Relaxed point defects in ErTa3O9 (P21/m)

Each is one defect in a periodic cell, named by the atoms that it adds and removes. Nearby atoms may have rearranged, and its site needn't be the most stable one. Unless it was free, the lattice is the bulk crystal's, which may come from another functional.

O in place of one Er atom (Er7O73Ta24, charge -3), loosely relaxed in r2SCAN:
104
Lattice="5.856 -7.5674 6.1608 5.856 7.5674 6.1608 -6.8982 -7.5674 6.3007" pbc="T T T"
O 0.06 0.175 1.965
Ta 1.37 -3.764 3.557
Ta 1.436 0.008 3.616
O 3.307 -4.254 4.099
O 3.329 0.326 4.122
O 3.331 3.451 4.121
O -3.092 -4.24 4.192
O 1.629 -1.928 4.236
O -0.638 -3.621 4.278
O 5.008 1.895 5.614
O 1.336 0.174 5.734
O 1.349 -4.116 5.768
Er -3.354 -5.675 5.941
Er 3.024 -5.675 5.859
O 5.32 -5.675 5.908
O -1.064 -5.676 6.019
Ta 5.76 -0.035 6.142
Ta 5.759 3.817 6.142
Ta 5.84 -7.564 6.162
Ta 5.84 -3.788 6.163
Ta -0.499 0.024 6.207
Ta -0.545 -7.564 6.252
Ta -0.545 -3.788 6.252
O -0.069 -1.907 6.483
Er 2.249 -1.881 6.498
O 3.938 -7.886 6.604
O 3.939 -3.462 6.605
O 6.13 1.89 6.647
O -2.444 -7.865 6.667
O -2.444 -3.488 6.666
O 4.002 -0.468 6.686
O 4.001 4.25 6.686
O 3.635 -5.675 8.104
O 5.916 -3.955 8.126
O -0.468 -7.348 8.231
O -2.763 -5.676 8.237
O -0.467 -4.003 8.23
O 2.004 -0.428 8.25
O 5.936 -0.1 8.191
O -0.449 0.211 8.197
O 5.937 3.885 8.189
O -4.398 -8.06 8.326
O 1.975 -8.015 8.26
O 1.975 -3.333 8.262
O 3.996 1.893 8.379
O -2.265 -9.468 8.815
Ta 3.919 -7.554 8.805
Ta 3.919 -3.797 8.806
O -2.266 -1.883 8.814
Ta 3.925 0.007 8.823
Ta 3.925 3.775 8.822
O 4.039 -9.422 8.873
Ta -2.494 -7.567 8.895
Ta -2.494 -3.785 8.895
O 4.038 -1.929 8.879
O 7.12 -5.675 9.694
Ta 7.226 -0.019 9.719
O 7.028 1.892 9.695
Ta 0.864 -11.349 9.78
Ta 0.863 -7.581 9.821
Ta 0.863 -3.768 9.821
Ta 7.293 -3.791 9.778
Ta 0.864 -0.001 9.78
O 0.663 -5.675 9.942
O 2.792 -7.078 10.333
O 2.792 -4.274 10.333
O 9.163 0.472 10.259
O 1.122 -9.492 10.416
O 5.241 -7.687 10.389
O 5.241 -3.664 10.389
O 1.126 -1.858 10.419
O 7.488 -1.856 10.398
O 5.218 -0.166 10.44
O 2.766 0.459 10.352
O -1.139 -11.19 10.457
O -1.123 -7.804 10.477
O -1.122 -3.542 10.476
O 0.884 -7.4 11.942
O 0.883 -3.951 11.943
O 7.192 -3.957 11.894
O 7.205 0.334 11.927
O 0.828 -11.662 12.019
O 0.828 0.313 12.017
Er 2.459 -5.675 12.092
O 4.79 -5.675 12.16
Ta 5.357 -3.807 12.368
O -0.558 -9.469 12.615
O -0.561 -1.88 12.615
O 5.789 -1.876 12.647
Er 1.748 -9.436 12.718
Er 1.748 -1.914 12.718
Er 8.106 -1.903 12.66
O 3.429 -7.883 12.839
O 3.43 -3.466 12.837
O 3.13 -5.675 14.355
O 5.406 -3.996 14.358
O 7.859 -3.356 14.41
O 1.46 -10.857 14.489
O 1.488 -8.013 14.481
O 1.489 -3.339 14.481
Ta 3.399 -7.556 15.022
Ta 3.399 -3.795 15.023
O 6.531 -5.675 16.049
O 4.717 -7.728 16.617

O in place of one Er atom (Er7O73Ta24, charge -2, atomic moments summing to 0.9 μB), loosely relaxed in r2SCAN:
104
Lattice="5.856 -7.5674 6.1608 5.856 7.5674 6.1608 -6.8982 -7.5674 6.3007" pbc="T T T"
O 0.064 0.206 1.965
Ta 1.376 -3.765 3.557
Ta 1.436 0.01 3.617
O 3.307 -4.256 4.105
O 3.328 0.338 4.107
O 3.328 3.445 4.107
O -3.087 -4.239 4.194
O 1.625 -1.927 4.226
O -0.636 -3.616 4.268
O 4.94 1.894 5.606
O 1.347 0.161 5.741
O 1.352 -4.104 5.772
Er -3.345 -5.675 5.94
Er 2.998 -5.675 5.862
O 5.297 -5.676 5.873
O -1.055 -5.675 6.009
Ta 5.781 -0.175 6.148
Ta 5.781 3.958 6.148
Ta -0.543 -7.564 6.245
Ta 5.839 -7.519 6.17
Ta -0.543 -3.787 6.245
Ta 5.839 -3.833 6.17
Ta -0.484 0.024 6.216
O -0.073 -1.91 6.487
Er 2.241 -1.886 6.497
O 5.982 1.891 6.508
O 3.952 -7.891 6.6
O 3.952 -3.46 6.6
O -2.445 -7.855 6.664
O -2.446 -3.496 6.663
O 3.993 -0.464 6.665
O 3.992 4.248 6.665
O 3.638 -5.675 8.106
O 5.92 -3.988 8.126
O -0.467 -7.352 8.229
O -2.761 -5.675 8.225
O -0.467 -3.998 8.229
O 5.939 -0.032 8.169
O -0.451 0.199 8.21
O 5.939 3.815 8.169
O -4.402 -8.053 8.317
O 1.98 -8.016 8.264
O 1.979 -3.335 8.264
O 2.001 -0.443 8.263
O 3.97 1.892 8.348
O -2.27 -9.465 8.796
O 4.065 -9.425 8.847
Ta 3.922 -7.554 8.814
Ta 3.922 -3.798 8.814
O -2.27 -1.886 8.796
O 4.064 -1.926 8.846
Ta 3.915 0.012 8.824
Ta 3.916 3.772 8.823
Ta -2.5 -7.564 8.882
Ta -2.5 -3.787 8.882
O 7.103 -5.675 9.731
Ta 7.232 -0.018 9.718
O 7.029 1.892 9.722
Ta 0.862 -11.344 9.792
Ta 0.867 -7.577 9.812
Ta 0.867 -3.773 9.813
Ta 7.292 -3.792 9.777
Ta 0.862 -0.007 9.792
O 0.65 -5.675 9.925
O 2.784 -7.08 10.338
O 2.784 -4.27 10.339
O 9.164 0.472 10.266
O 1.126 -9.475 10.448
O 5.238 -7.688 10.394
O 5.236 -3.661 10.394
O 1.128 -1.876 10.45
O 7.481 -1.856 10.386
O 5.22 -0.168 10.429
O 2.769 0.456 10.355
O -1.14 -11.163 10.473
O -1.132 -7.796 10.484
O -1.132 -3.554 10.483
O 7.203 -3.943 11.9
O 7.208 0.321 11.932
O 0.826 -11.677 12.008
O 0.853 -7.343 11.974
O 0.852 -4.008 11.975
O 0.826 0.326 12.007
Er 2.491 -5.675 12.108
O 4.817 -5.675 12.171
Ta 5.372 -3.807 12.377
O 5.783 -1.873 12.648
O -0.513 -9.508 12.668
Er 1.797 -9.437 12.731
Er 1.797 -1.913 12.731
Er 8.097 -1.898 12.657
O -0.513 -1.843 12.667
O 3.431 -7.864 12.834
O 3.43 -3.487 12.834
O 3.144 -5.675 14.373
O 5.405 -3.982 14.37
O 7.857 -3.341 14.423
O 1.454 -10.864 14.477
O 1.492 -8.012 14.483
O 1.492 -3.338 14.483
Ta 3.401 -7.557 15.031
Ta 3.401 -3.794 15.031
O 6.534 -5.675 16.035
O 4.717 -7.757 16.634

O in place of one Ta atom (Er8O73Ta23, charge +1), loosely relaxed in r2SCAN:
104
Lattice="5.856 -7.5674 6.1608 5.856 7.5674 6.1608 -6.8982 -7.5674 6.3007" pbc="T T T"
Ta 0 0.012 0.16
O -1.766 -1.895 2.553
O 1.975 0.381 3.496
Ta 1.428 -3.681 3.578
O 1.336 1.524 3.813
O 3.344 -4.306 4.102
O 3.296 3.252 4.086
O -3.051 -4.249 4.182
O -0.601 -3.574 4.249
O 3.36 0.415 4.155
O 1.81 -2.063 4.357
O 1.359 -4.195 5.835
Er -3.342 -5.696 5.909
Er 3.051 -5.707 5.886
O 5.372 -5.672 5.89
O 5.378 1.904 5.92
O -1.045 -5.71 5.95
Er 3.09 1.97 5.96
Ta -0.505 -3.812 6.212
Ta -0.597 -0.1 6.189
Er 2.355 -2.016 6.452
O 0.041 -1.921 6.474
O 3.95 -7.897 6.575
O 3.982 -3.533 6.614
O 3.977 -0.28 6.596
O 3.954 4.075 6.577
O -2.466 -7.846 6.698
O -2.413 -3.504 6.684
O 1.458 0.359 6.693
O 1.86 -0.271 7.978
O 5.929 0.222 8.117
O 5.921 3.61 8.14
O -0.405 -7.426 8.161
O 5.806 -7.212 8.15
O -2.547 -5.65 8.246
O 3.626 -5.673 8.155
O 5.967 -4.038 8.164
O -0.441 -3.929 8.209
O 2.004 -3.379 8.244
O 3.682 1.905 8.153
O 2.031 -8.014 8.27
O -4.384 -7.426 8.31
O -0.541 0.139 8.293
O 3.948 -1.876 8.694
O -2.435 -9.423 8.761
Ta -2.321 -7.55 8.816
Ta 3.925 -3.842 8.809
Ta 3.976 0.011 8.756
Ta 3.951 3.784 8.827
Ta 3.995 -7.562 8.863
Ta -2.419 -3.797 8.88
Ta 7.291 -3.714 9.742
Ta 7.249 0.07 9.703
Ta 0.883 -11.309 9.793
Ta 0.933 -7.558 9.787
O 0.637 -5.671 9.849
Ta 0.869 -3.777 9.77
Ta 0.701 0.019 9.842
O 7.058 1.896 9.811
O 2.741 0.345 10.215
O 2.795 -4.249 10.342
O 7.492 -1.936 10.33
O 9.146 0.446 10.303
O 2.771 -7.036 10.35
O 5.261 -3.669 10.38
O 1.123 -1.87 10.363
O 5.24 -0.217 10.353
O -1.132 -11.1 10.472
O 1.144 -9.448 10.466
O 5.101 -7.828 10.518
O -1.154 -7.737 10.451
O -1.148 -3.564 10.481
O 7.236 -4.129 11.864
O 7.209 0.257 11.93
O 0.868 -11.645 11.996
O 0.862 -7.262 12.002
O 0.865 -4.047 11.972
O 0.847 0.265 11.967
Er 2.528 -5.66 12.117
O 4.9 -5.713 12.2
Ta 5.338 -0.028 12.322
Ta -1.013 -7.573 12.441
Ta 5.332 -3.83 12.394
Ta -1.023 -11.383 12.453
Ta -1.028 -3.766 12.468
O 5.826 -1.918 12.571
O -0.544 -9.461 12.713
Er 1.775 -1.941 12.672
Er 8.157 -1.876 12.7
Er 1.769 -9.484 12.759
O 3.432 -7.884 12.847
O 3.447 -3.506 12.791
O -0.49 -1.887 12.758
O 3.155 -5.672 14.383
O 5.399 -3.929 14.383
O 7.857 -3.343 14.406
O 1.485 -10.936 14.483
O 1.464 -7.998 14.484
O 1.492 -3.34 14.455
O 3.52 -9.458 14.975
Ta 3.387 -7.569 15.093
Ta 3.388 -3.817 15.054
O 6.544 -5.656 16.044
O 4.669 -7.762 16.699

O in place of one Ta atom (Er8O73Ta23, charge -1), loosely relaxed in r2SCAN:
104
Lattice="5.856 -7.5674 6.1608 5.856 7.5674 6.1608 -6.8982 -7.5674 6.3007" pbc="T T T"
O -1.792 -1.906 2.535
O 1.378 1.623 3.304
O 1.946 0.467 3.405
Ta 1.422 -3.671 3.602
O 3.339 -4.286 4.117
O 3.414 0.505 4.144
O 3.266 3.249 4.108
O -3.053 -4.221 4.218
O -0.606 -3.576 4.264
O 1.794 -2.05 4.365
Er 3.04 -5.708 5.859
O 5.34 -5.666 5.866
O 1.349 -4.185 5.863
O 5.365 1.884 5.945
Er -3.349 -5.68 5.97
O -1.039 -5.695 5.99
O 1.358 0.478 6.027
Er 3.04 1.907 5.995
Ta -0.438 0 6.109
Ta 5.822 -7.572 6.219
Ta -0.501 -3.778 6.239
Ta 5.85 -3.808 6.175
Ta 5.863 -0.014 6.198
Ta 5.852 3.774 6.187
O 3.907 -7.913 6.513
O -0.007 -1.898 6.454
Er 2.296 -1.87 6.491
O 3.964 -3.484 6.62
O 3.95 -0.293 6.613
O 3.938 4.052 6.606
O -2.442 -7.861 6.73
O -2.421 -3.506 6.711
O 5.772 -7.269 8.056
O 3.611 -5.674 8.128
O 5.912 0.212 8.144
O -0.398 -7.399 8.185
O 5.961 -4.041 8.161
O -0.437 -3.908 8.234
O -0.445 0.169 8.224
O 3.678 1.884 8.2
O 5.918 3.607 8.16
O 2.009 -8.034 8.273
O -4.329 -7.548 8.298
O -2.57 -5.643 8.252
O 2.012 -3.312 8.288
O 2.017 -0.511 8.328
O -2.384 -9.425 8.81
Ta 3.973 -7.558 8.826
Ta -2.306 -7.548 8.848
Ta 3.916 -3.822 8.813
O -2.322 -1.892 8.822
O 4.151 -1.916 8.767
Ta 3.892 -0.018 8.844
Ta 3.939 3.775 8.846
Ta -2.433 -3.792 8.898
Ta 7.269 0.073 9.699
Ta 0.87 -11.339 9.818
Ta 0.919 -7.564 9.807
Ta 0.876 -3.776 9.809
Ta 7.281 -3.692 9.758
Ta 0.824 -0.014 9.811
O 7.062 1.902 9.832
O 0.625 -5.664 9.864
O 9.174 0.463 10.244
O 2.74 -7.033 10.337
O 7.491 -1.916 10.349
O 5.059 -7.772 10.445
O 2.793 -4.263 10.354
O 5.269 -3.689 10.387
O 5.252 -0.216 10.396
O 2.805 0.456 10.384
O -1.129 -11.115 10.479
O 1.137 -9.452 10.472
O -1.148 -7.742 10.48
O -1.163 -3.585 10.499
O 1.131 -1.906 10.494
O 7.211 -4.127 11.862
O 7.222 0.267 11.935
O 0.848 -11.654 12.011
O 0.842 -7.272 12.009
O 0.846 -4.082 12.014
O 0.835 0.265 11.989
Er 2.524 -5.703 12.137
O 4.797 -5.659 12.181
Ta 5.344 -0.004 12.333
Ta 5.298 -3.811 12.401
O 5.83 -1.906 12.594
O -0.541 -9.465 12.718
O -0.539 -1.901 12.733
Er 1.738 -1.915 12.715
Er 8.145 -1.896 12.719
Er 1.802 -9.438 12.76
O 3.43 -3.447 12.806
O 3.431 -7.822 12.89
O 3.153 -5.636 14.39
O 5.392 -3.943 14.385
O 7.844 -3.375 14.422
O 1.484 -10.897 14.504
O 1.459 -8.005 14.476
O 1.487 -3.315 14.481
Ta 3.453 -7.559 15.01
Ta 3.388 -3.801 15.067
O 6.569 -5.668 16.034
O 4.717 -7.766 16.617

O in place of one Ta atom (Er8O73Ta23, charge -3), loosely relaxed in r2SCAN:
104
Lattice="5.856 -7.5674 6.1608 5.856 7.5674 6.1608 -6.8982 -7.5674 6.3007" pbc="T T T"
O -1.752 -1.908 2.566
O 1.814 0.368 3.417
O 1.436 1.783 3.384
Ta 1.407 -3.714 3.62
O 3.35 -4.3 4.106
O -3.056 -4.271 4.197
O 3.327 3.374 4.16
O -0.621 -3.598 4.281
O 1.799 -2.092 4.391
O 4.167 0.653 4.451
Er 3.005 -5.75 5.812
O 5.301 -5.646 5.814
O 1.327 -4.22 5.87
Er 3.045 1.895 5.916
Er -3.354 -5.679 5.979
O -1.057 -5.688 5.985
Ta 5.81 -3.756 6.147
Ta -0.441 0.006 6.108
O 1.357 0.484 6.052
O 5.506 1.922 6.111
Ta 5.822 -7.519 6.208
Ta 5.877 3.829 6.22
Ta -0.525 -3.783 6.254
O -0.026 -1.902 6.455
Er 2.257 -1.893 6.512
O 3.915 -3.472 6.602
O 3.955 4.06 6.611
O -2.458 -7.832 6.718
O -2.439 -3.506 6.695
O 3.904 -0.337 6.699
O 5.752 -7.144 8.036
O 3.552 -5.687 8.086
O 5.9 -4.008 8.107
O 5.893 0.112 8.079
O 2.039 -8.075 8.24
O -0.392 -7.35 8.166
O -0.451 0.161 8.221
O 3.672 1.887 8.165
O 5.914 3.647 8.198
O -2.588 -5.645 8.275
O -0.455 -3.912 8.251
O 1.975 -3.326 8.298
O 1.995 -0.527 8.334
O -4.317 -7.548 8.554
O -2.47 -9.395 8.759
Ta 4.006 -7.568 8.808
Ta 3.886 -3.849 8.792
O -2.317 -1.893 8.824
O 4.088 -1.947 8.818
Ta 3.923 -0.031 8.807
Ta 3.928 3.766 8.838
Ta -2.455 -3.785 8.919
Ta -2.265 -7.498 8.983
Ta 7.218 -0.01 9.631
Ta 7.25 -3.861 9.714
Ta 0.876 -11.336 9.804
Ta 0.98 -7.603 9.774
Ta 0.865 -3.79 9.84
Ta 0.846 -0.017 9.814
O 7.076 1.861 9.827
O 0.61 -5.692 9.871
O 9.152 0.408 10.222
O -0.862 -8.182 10.343
O 2.78 -7.024 10.32
O 7.444 -1.952 10.301
O -1.128 -11.07 10.437
O 5.079 -7.768 10.442
O 2.778 -4.297 10.351
O 5.242 -3.737 10.369
O 5.227 -0.199 10.379
O 2.792 0.477 10.359
O 1.331 -9.502 10.486
O -1.139 -3.579 10.528
O 1.139 -1.901 10.52
O 7.2 -4.118 11.887
O 7.199 0.231 11.929
O 0.81 -11.657 12.002
O 0.791 -7.288 11.969
O 0.863 -4.063 12.02
O 0.842 0.294 12.02
Er 2.486 -5.732 12.141
Ta -1.202 -7.562 12.214
O 4.776 -5.668 12.187
Ta 5.3 -0.003 12.338
Ta 5.285 -3.816 12.37
O 5.787 -1.908 12.576
Er 8.118 -1.912 12.616
O -0.606 -9.447 12.664
Er 1.743 -9.43 12.744
O 9.783 -0.391 12.656
O 3.413 -3.447 12.809
O -0.51 -1.857 12.794
Er 1.754 -1.857 12.799
O 3.423 -7.829 12.878
O 1.469 -8.008 14.435
O 3.154 -5.634 14.391
O 5.391 -3.922 14.364
O 7.853 -3.36 14.408
O 1.473 -10.946 14.488
O 1.46 -3.344 14.488
Ta 3.442 -7.559 15.003
Ta 3.382 -3.774 15.051
O 6.544 -5.663 16.02
O 4.721 -7.764 16.625

O in place of one Ta atom (Er8O73Ta23, charge -5), loosely relaxed in r2SCAN:
104
Lattice="5.856 -7.5674 6.1608 5.856 7.5674 6.1608 -6.8982 -7.5674 6.3007" pbc="T T T"
O -1.707 -1.92 2.525
O 1.344 1.909 3.27
Ta 1.45 -3.674 3.588
O 2.356 1.059 3.811
O 3.369 -4.249 4.106
O 3.285 3.387 4.091
O -3.013 -4.272 4.181
O -0.592 -3.577 4.25
O 1.815 -2.065 4.406
O 4.264 0.352 4.503
Er 3.017 -5.722 5.83
Er 3.074 1.794 5.815
Er -3.361 -5.689 5.897
O 5.317 -5.652 5.86
O 1.329 -4.202 5.882
O -1.085 -5.672 5.971
O 5.476 1.873 6.05
Ta -0.449 0.002 6.125
O 1.344 0.464 6.127
Ta -0.524 -3.792 6.211
Ta 5.836 -3.787 6.151
Ta 5.842 3.759 6.18
Ta 5.843 -7.557 6.253
Ta -0.556 -7.543 6.347
O 3.925 -7.932 6.489
O -0.032 -1.908 6.482
Er 2.265 -1.875 6.538
O 3.931 -3.471 6.608
O 3.942 4.031 6.576
O -2.477 -7.847 6.73
O -2.441 -3.467 6.687
O 3.931 -0.356 6.752
O 5.731 -7.161 8.068
O 3.549 -5.684 8.108
O 5.88 -4.003 8.139
O 5.916 0.113 8.117
O -4.63 -8.162 8.18
O -0.278 -7.286 8.167
O -2.864 -5.653 8.166
O -0.5 -3.992 8.221
O -0.463 0.171 8.227
O 3.711 1.878 8.187
O 5.938 3.644 8.154
O 2.071 -8.12 8.277
O 1.956 -3.348 8.282
O 2.003 -0.527 8.348
Ta 3.983 -7.58 8.84
Ta 3.876 -3.841 8.804
O 4.069 -1.954 8.828
O -2.302 -1.882 8.841
Ta 3.963 -0.024 8.833
Ta 3.949 3.756 8.806
O -2.421 -9.353 8.901
Ta -3.124 -7.486 8.896
Ta -2.486 -3.753 8.857
Ta 7.223 -3.737 9.693
Ta 7.186 0.043 9.689
Ta 0.918 -11.299 9.816
Ta 0.94 -7.597 9.789
Ta 0.832 -3.805 9.812
Ta 0.827 0.004 9.793
O 7.078 1.921 9.835
O 0.636 -5.683 9.895
O 2.795 -7.008 10.337
O 9.149 0.481 10.251
O -0.685 -8.337 10.416
O 2.77 -4.252 10.365
O 5.228 -3.662 10.391
O 1.063 -1.906 10.449
O 7.505 -1.869 10.379
O 5.235 -0.185 10.416
O 2.788 0.451 10.362
O -1.083 -11.086 10.469
O 1.467 -9.535 10.523
O 5.085 -7.815 10.462
O -1.169 -3.638 10.482
O 7.209 -4.115 11.871
O 0.82 0.308 11.938
O 7.193 0.285 11.94
O 0.829 -11.687 12.015
O 0.821 -7.249 12.004
O 0.85 -4.059 11.994
Ta -1.168 -7.657 12.154
Er 2.501 -5.712 12.151
O 4.796 -5.654 12.175
Ta 5.331 -3.802 12.382
O 5.81 -1.896 12.591
Er 8.138 -1.883 12.626
O -0.568 -9.48 12.736
O -0.586 -1.895 12.673
Er 1.732 -1.898 12.681
Er 1.764 -9.375 12.761
O 3.446 -3.428 12.839
O 3.42 -7.803 12.895
O 3.186 -5.613 14.406
O 5.42 -3.879 14.381
O 7.878 -3.36 14.401
O 1.438 -10.814 14.468
O 1.48 -7.975 14.489
O 1.489 -3.357 14.458
Ta 3.415 -7.498 15.036
Ta 3.42 -3.675 15.052
O 6.587 -5.635 15.993
O 4.693 -7.709 16.63

O in place of one Ta atom (Er8O73Ta23, charge -2, atomic moments summing to 0.9 μB), loosely relaxed in r2SCAN:
104
Lattice="5.856 -7.5674 6.1608 5.856 7.5674 6.1608 -6.8982 -7.5674 6.3007" pbc="T T T"
O -1.78 -1.914 2.525
O 1.426 1.65 3.136
O 1.846 0.426 3.37
Ta 1.412 -3.659 3.612
O 3.338 -4.274 4.117
O 3.222 3.241 4.09
O -3.045 -4.271 4.214
O -0.621 -3.557 4.28
O 1.806 -2.044 4.384
O 4.119 0.618 4.431
Er 3.019 -5.727 5.836
O 5.317 -5.65 5.844
O 1.331 -4.191 5.861
Er 3.059 1.888 5.945
Er -3.354 -5.7 5.972
O -1.056 -5.685 5.982
O 1.36 0.493 6.013
Ta -0.432 0.004 6.112
O 5.491 1.905 6.102
Ta 5.815 -7.537 6.187
Ta -0.524 -3.783 6.244
Ta 5.835 -3.766 6.169
Ta 5.863 3.819 6.213
O -0.018 -1.899 6.467
Er 2.265 -1.902 6.523
O 3.934 -3.49 6.629
O 3.938 4.046 6.572
O -2.446 -7.849 6.719
O -2.442 -3.505 6.726
O 3.907 -0.339 6.708
O 5.753 -7.217 8.037
O 3.58 -5.696 8.111
O 5.893 0.12 8.082
O 2.037 -8.057 8.245
O -0.392 -7.351 8.173
O 5.932 -4.03 8.156
O -0.467 -3.921 8.247
O -0.451 0.173 8.222
O 3.68 1.885 8.182
O 5.9 3.665 8.188
O -2.617 -5.667 8.26
O 1.976 -3.342 8.299
O 1.994 -0.525 8.321
O -4.337 -7.63 8.543
O -2.445 -9.404 8.78
Ta 4.001 -7.578 8.824
Ta 3.885 -3.852 8.812
O 4.094 -1.952 8.828
Ta 3.924 -0.043 8.812
Ta 3.923 3.755 8.845
Ta -2.465 -3.793 8.891
O -2.325 -1.895 8.868
Ta -2.245 -7.515 8.976
Ta 7.214 0.081 9.63
Ta 7.247 -3.681 9.748
Ta 0.882 -11.342 9.823
Ta 0.99 -7.599 9.789
Ta 0.852 -3.8 9.831
Ta 0.847 -0.02 9.804
O 7.046 1.914 9.793
O 0.608 -5.698 9.875
O 9.15 0.465 10.22
O 2.789 -7.031 10.345
O 7.458 -1.906 10.324
O -0.855 -8.16 10.354
O 5.097 -7.79 10.44
O 2.771 -4.295 10.358
O 5.247 -3.72 10.386
O 5.243 -0.197 10.381
O 2.793 0.452 10.364
O -1.122 -11.087 10.464
O 1.334 -9.506 10.489
O -1.192 -3.629 10.519
O 1.111 -1.911 10.499
O 7.201 -4.126 11.848
O 7.202 0.269 11.923
O 0.825 -11.663 12.021
O 0.797 -7.295 11.979
O 0.851 -4.06 12.005
O 0.845 0.272 12.03
Er 2.483 -5.727 12.15
Ta -1.2 -7.573 12.227
O 4.78 -5.667 12.183
Ta 5.31 -0.007 12.339
Ta 5.288 -3.82 12.399
O 5.82 -1.908 12.582
O 9.775 -0.375 12.637
O -0.601 -9.453 12.684
Er 1.749 -9.407 12.749
Er 1.755 -1.879 12.75
Er 8.14 -1.898 12.683
O 3.424 -3.441 12.804
O -0.518 -1.871 12.764
O 3.428 -7.829 12.893
O 3.154 -5.622 14.39
O 5.392 -3.925 14.382
O 7.85 -3.386 14.411
O 1.46 -10.88 14.497
O 1.467 -7.989 14.451
O 1.464 -3.325 14.48
Ta 3.44 -7.555 15.008
Ta 3.382 -3.773 15.065
O 6.554 -5.667 16.04
O 4.721 -7.753 16.619

O in place of one Ta atom (Er8O73Ta23, charge -4, atomic moments summing to 0.9 μB), loosely relaxed in r2SCAN:
104
Lattice="5.856 -7.5674 6.1608 5.856 7.5674 6.1608 -6.8982 -7.5674 6.3007" pbc="T T T"
O -1.791 -1.916 2.512
Ta 1.448 -3.65 3.612
O 3.217 3.285 4.044
O 3.362 -4.271 4.11
O 1.742 1.053 4.056
O -3.028 -4.264 4.194
O -0.604 -3.555 4.263
O 1.82 -2.046 4.416
O 4.122 0.583 4.444
Er 3.04 -5.722 5.837
Er -3.337 -5.709 5.931
O 5.342 -5.65 5.888
O 1.339 -4.201 5.866
Er 3.014 1.879 5.861
O -1.05 -5.677 5.969
Ta 5.84 -3.756 6.143
Ta -0.465 -0.018 6.133
O 5.48 1.902 6.084
Ta 5.846 -7.542 6.241
Ta -0.518 -3.802 6.225
O 1.332 0.46 6.206
Ta 5.872 3.805 6.193
O 3.929 -7.91 6.505
O -0.024 -1.916 6.483
O 3.93 -3.49 6.609
Er 2.258 -1.888 6.55
O 3.947 4.044 6.559
O -2.439 -3.49 6.704
O 3.904 -0.34 6.707
O 5.8 -7.287 8.083
O 3.622 -5.69 8.125
O 5.907 -3.928 8.135
O 5.9 0.12 8.081
O 2.019 -8.051 8.236
O -0.441 -7.333 8.171
O -2.704 -5.674 8.199
O -0.475 -3.949 8.234
O -0.468 0.159 8.244
O 3.697 1.888 8.171
O 5.926 3.679 8.172
O 1.97 -3.355 8.292
O -4.165 -7.985 8.383
O 1.996 -0.553 8.357
O -2.197 -9.492 8.698
Ta 3.997 -7.581 8.837
Ta 3.888 -3.829 8.809
O 4.071 -1.936 8.791
Ta 3.941 -0.022 8.813
Ta 3.945 3.751 8.819
Ta -2.487 -7.551 8.929
Ta -2.475 -3.795 8.856
O -2.315 -1.905 8.865
O 6.808 -5.62 9.617
Ta 7.204 0.084 9.644
Ta 7.228 -3.632 9.702
Ta 0.902 -11.348 9.8
Ta 0.924 -7.6 9.767
Ta 0.846 -3.798 9.832
Ta 0.839 -0.028 9.813
O 7.06 1.932 9.782
O 0.617 -5.696 9.856
O 9.161 0.489 10.228
O 2.768 -7.047 10.331
O 2.772 -4.292 10.349
O 2.787 0.492 10.329
O -0.871 -8.198 10.358
O 5.218 -3.583 10.393
O 7.511 -1.841 10.381
O 5.251 -0.185 10.376
O -1.094 -11.13 10.453
O 1.334 -9.516 10.471
O 5.068 -7.847 10.468
O -1.19 -3.646 10.499
O 1.086 -1.917 10.486
O 7.21 -4.074 11.856
O 7.224 0.3 11.9
O 0.836 -11.662 12.021
O 0.789 -7.288 11.959
O 0.848 -4.097 11.997
O 0.85 0.291 12.011
Er 2.499 -5.727 12.129
O 4.801 -5.67 12.126
Ta -1.22 -7.577 12.179
Ta 5.307 -3.814 12.376
Ta 5.338 -0.011 12.397
O 5.851 -1.906 12.619
O -0.598 -9.446 12.665
Er 1.736 -9.387 12.725
O -0.521 -1.88 12.725
Er 8.15 -1.891 12.66
O 3.467 -0.337 12.669
O 3.43 -3.49 12.796
Er 1.793 -1.821 12.824
O 3.424 -7.837 12.889
O 3.163 -5.654 14.366
O 5.434 -3.995 14.353
O 7.869 -3.391 14.397
O 1.449 -10.84 14.46
O 1.473 -7.99 14.46
O 1.504 -3.315 14.491
Ta 3.43 -7.552 15.032
Ta 3.426 -3.78 15.036
O 6.561 -5.668 16.045
O 4.708 -7.747 16.642
